Relaxed crystal structures

Cu10Hg3Zn2Sn5S20 (C2), relaxed in HSE06:
{"group": "C2", "cell": {"a": 12.283, "b": 5.538, "c": 24.731, "beta": 90.49}, "sites": [["Cu", "4c", -0.0065, 0, 0.255], ["Cu", "4c", 0.1058, 0.5026, 0.6455], ["Cu", "4c", 0.0952, 0.5048, 0.1527], ["Cu", "4c", 0.1978, 0.0037, 0.0505], ["Cu", "4c", 0.2021, -0.002, 0.5486], ["Hg", "2a", 0, 0.5014, 0], ["Hg", "4c", 0.2083, 0.5025, 0.796], ["Zn", "4c", 0.0945, -0.0003, 0.4029], ["Sn", "2b", 0, 0.4991, 0.5], ["Sn", "4c", 0.1035, 0.0031, 0.8977], ["Sn", "4c", 0.1908, 0.5012, 0.3062], ["S", "4c", 0.0442, 0.7638, 0.8211], ["S", "4c", 0.0375, 0.7562, 0.3291], ["S", "4c", 0.0568, 0.2446, 0.5747], ["S", "4c", 0.0549, 0.2435, 0.0814], ["S", "4c", 0.1298, 0.2685, 0.229], ["S", "4c", 0.1508, 0.2391, 0.716], ["S", "4c", 0.1534, 0.7512, 0.4755], ["S", "4c", 0.1626, 0.7651, 0.9745], ["S", "4c", 0.2381, 0.7447, 0.1223], ["S", "4c", 0.2533, 0.7414, 0.6196]]}
